Relaxed structures: Fm-3m NdTe(100) on P63/mmc MoSe2(0001)

7 cells of NdTe(100) on 15 of MoSe2(0001), with [01-3] along [1-210]; the film is strained by +2.5% and −1.3% in the plane and +0.1% along its normal. The learned potential PET-MAD placed the film on the substrate, for up to three pairs of terminations. DFT then relaxed up to 6 Å on each side of the interface, with the rest of the substrate held and the rest of the film rigid, and the same atoms of each slab alone.

The strained slab of Fm-3m NdTe(100) alone (28 Nd and 28 Te atoms), relaxed in r2SCAN+rVV10:
56
Lattice="-4.9649 -8.5995 0 11.5849 -8.5995 0 0 0 24" pbc="T T F"
Te 4.833 -13.048 6.995
Te 8.616 -10.591 6.995
Te 2.232 -9.363 6.995
Te -4.151 -8.134 6.995
Te 6.015 -6.906 6.995
Te -0.368 -5.677 6.995
Te 3.414 -3.22 6.995
Nd 8.025 -13.662 7.528
Nd 1.641 -12.434 7.528
Nd 5.424 -9.977 7.528
Nd -0.959 -8.748 7.528
Nd 9.207 -7.52 7.528
Nd 2.824 -6.291 7.528
Nd 0.223 -2.606 7.528
Nd 4.833 -13.05 10.229
Nd 8.616 -10.593 10.229
Nd 2.232 -9.365 10.229
Nd -4.151 -8.136 10.229
Nd 6.015 -6.908 10.229
Nd -0.368 -5.679 10.229
Nd 3.414 -3.222 10.229
Te 8.025 -13.664 10.577
Te 1.641 -12.436 10.577
Te 5.424 -9.979 10.577
Te -0.96 -8.75 10.577
Te 9.207 -7.522 10.577
Te 2.823 -6.293 10.577
Te 0.223 -2.608 10.577
Te 4.829 -13.05 13.54
Te 8.611 -10.593 13.54
Te 2.228 -9.365 13.54
Te -4.156 -8.136 13.54
Te 6.011 -6.908 13.54
Te -0.373 -5.679 13.54
Te 3.41 -3.222 13.54
Nd 8.022 -13.665 13.718
Nd 1.638 -12.436 13.718
Nd 5.421 -9.979 13.718
Nd -0.963 -8.751 13.718
Nd 9.204 -7.522 13.718
Nd 2.82 -6.294 13.718
Nd 0.219 -2.608 13.718
Nd 4.831 -13.043 16.626
Nd 8.614 -10.586 16.626
Nd 2.23 -9.357 16.626
Nd -4.153 -8.129 16.626
Nd 6.013 -6.9 16.626
Nd -0.37 -5.672 16.626
Nd 3.413 -3.215 16.626
Te 8.023 -13.658 17.075
Te 1.64 -12.43 17.075
Te 5.422 -9.973 17.075
Te -0.961 -8.744 17.075
Te 9.205 -7.516 17.075
Te 2.822 -6.287 17.075
Te 0.221 -2.602 17.075
